Relaxed structures from a DFT study of interstitial O next to interstitial O in Si3N4 (P63/m)

They can include metastable forms, forms that only their symmetry keeps from distorting, and reference structures, such as a clean host or a free molecule. Many lattices were held, and may come from another functional. Learned potentials proposed many of the starting structures, and made any amorphous part.

A supercell with the defect (96 N, 2 O and 72 Si atoms, charge -1, net moment 1 μB), relaxed in HSE06:
170
Lattice="0 -13.173 0 11.4082 -6.5865 0 -3.8027 6.5865 11.6245" pbc="T T T"
N 4.809 -8.538 0.647
Si 1.474 -8.055 0.635
N 8.59 -15.309 0.734
Si 5.387 -14.708 0.733
Si 9.986 -14.304 0.719
N 5.207 -12.976 0.739
N 8.974 -11.209 0.727
Si -0.222 -10.499 0.733
Si 7.394 -10.495 0.737
N -0.068 -8.78 0.681
N 7.634 -8.793 0.68
Si 9.22 -8.102 0.722
Si 6.336 -7.668 0.691
N 9.063 -6.376 0.717
N 1.342 -6.339 0.677
N 5.186 -4.638 0.718
Si 3.598 -3.937 0.722
N 1.024 -2.2 0.709
N 3.801 -2.215 0.725
Si 2.418 -1.182 0.715
N 1.37 -11.211 0.76
Si 3.95 -8.459 2.113
N 2.262 -8.411 2.078
N 6.503 -6.739 2.12
N 10.39 -17.575 2.185
Si 7.818 -15.826 2.189
N 6.221 -15.159 2.181
N 2.358 -13.44 2.175
N 9.989 -13.367 2.181
Si 5.238 -12.069 2.212
Si 2.142 -11.737 2.226
Si 9.803 -11.638 2.192
N 6.576 -10.983 2.193
N 10.063 -8.539 2.164
Si 1.361 -5.437 2.168
Si 8.981 -5.435 2.178
Si 6.067 -5.07 2.165
N -0.009 -4.389 2.17
N 2.787 -4.444 2.169
N 7.637 -4.354 2.176
Si 0.215 -2.682 2.169
N 3.765 -11.142 2.364
N 3.864 -9.931 2.979
O 4.446 -7.357 3.149
N 8.615 -15.318 3.641
Si 5.398 -14.74 3.648
Si 10.023 -14.313 3.635
N 8.976 -11.175 3.637
Si -0.222 -10.498 3.645
N -0.017 -8.783 3.636
N 7.634 -8.734 3.567
Si 1.562 -8.09 3.627
Si 9.203 -8.092 3.61
Si 6.136 -7.694 3.641
N 1.364 -6.369 3.637
N 9.075 -6.363 3.633
N 5.22 -4.607 3.616
Si 3.613 -3.959 3.622
N 1.019 -2.21 3.63
N 3.805 -2.235 3.631
Si 2.422 -1.205 3.633
N 5.266 -13.022 3.657
N 1.352 -11.233 3.667
Si 7.367 -10.434 3.668
O 5.471 -9.099 4.299
Si 4.034 -9.391 5.044
N 2.457 -8.579 5.049
Si 5.238 -12.09 5.126
Si 2.224 -11.7 5.106
N 6.685 -11.153 5.12
N -1.41 -6.784 5.091
N 6.238 -6.754 5.112
Si 1.375 -5.432 5.089
Si 8.995 -5.435 5.082
Si -1.602 -5.056 5.088
Si 6.037 -5.058 5.087
N -0.003 -4.394 5.1
N 2.797 -4.439 5.079
N 7.628 -4.381 5.085
Si 0.2 -2.682 5.083
Si 7.831 -2.673 5.094
N -1.376 -1.97 5.071
N 6.23 -2.008 5.104
N 2.381 -0.251 5.075
N -1.024 2.192 5.099
N 3.829 -11.099 5.214
N 8.636 -15.339 6.547
N 1.373 -11.221 6.542
Si -0.201 -10.493 6.538
Si 7.406 -10.529 6.55
N 0.021 -8.777 6.531
N 7.582 -8.807 6.52
Si 1.629 -8.116 6.522
Si 9.17 -8.122 6.512
Si 6.167 -7.781 6.506
Si -1.363 -7.736 6.541
N 1.417 -6.388 6.541
N 9.028 -6.391 6.528
N 5.188 -4.606 6.537
Si 3.596 -3.933 6.534
N 1.016 -2.191 6.535
N 3.799 -2.219 6.539
Si 2.422 -1.179 6.532
N 5.234 -13.019 6.582
N 9.011 -11.188 6.564
N 4.748 -8.77 6.591
Si 5.397 -1.561 6.558
Si 5.186 -12.032 8.006
N 3.803 -10.992 8.04
N 6.599 -11.022 8.007
Si 3.996 -9.267 8.02
N 2.405 -8.568 8.009
N -1.397 -6.787 7.998
N 6.185 -6.807 7.977
Si 1.385 -5.441 7.998
Si -1.578 -5.061 8.009
Si 6.015 -5.084 7.982
N 0.013 -4.391 8.019
N 2.788 -4.426 7.991
N 7.609 -4.398 7.98
Si 0.205 -2.672 7.987
Si 7.825 -2.684 7.991
N -1.385 -1.977 7.968
N 6.234 -2.002 8.007
N 2.395 -0.215 7.971
Si -2.419 1.151 7.969
Si 2.216 1.511 7.991
N -1.02 2.182 7.987
Si 7.399 -10.498 9.449
N 7.595 -8.78 9.427
Si -1.381 -7.733 9.447
Si 6.209 -7.739 9.431
N 5.172 -4.624 9.437
Si 3.591 -3.917 9.443
N 1.008 -2.153 9.437
N 3.802 -2.204 9.428
Si -2.226 -1.516 9.406
Si 5.395 -1.529 9.447
Si 2.432 -1.151 9.425
N -2.398 0.211 9.422
N 1.372 1.968 9.439
Si -0.211 2.676 9.439
N -2.78 4.418 9.441
N -0.011 -8.78 9.452
N 4.809 -8.756 9.468
Si 1.577 -8.104 9.451
N 1.398 -6.374 9.464
N -2.413 -4.61 9.467
N 5.224 0.195 9.454
N 2.484 -0.172 10.842
Si 5.193 -12.019 10.898
N 3.817 -10.964 10.913
N 6.595 -11 10.898
Si 4.006 -9.251 10.91
N 2.413 -8.562 10.902
N -1.401 -6.784 10.906
N 6.183 -6.783 10.886
Si 1.375 -5.417 10.918
Si -1.584 -5.052 10.928
Si 6.003 -5.061 10.891
N 2.779 -4.404 10.905
N 7.589 -4.377 10.863
Si 7.812 -2.672 10.884
Si 0.195 -2.622 10.897
N -1.413 -1.96 10.869
N 6.237 -1.969 10.892
Si -2.44 1.181 10.861
Si 2.23 1.534 10.883
N -1.019 2.171 10.887
N 0.006 -4.352 10.965
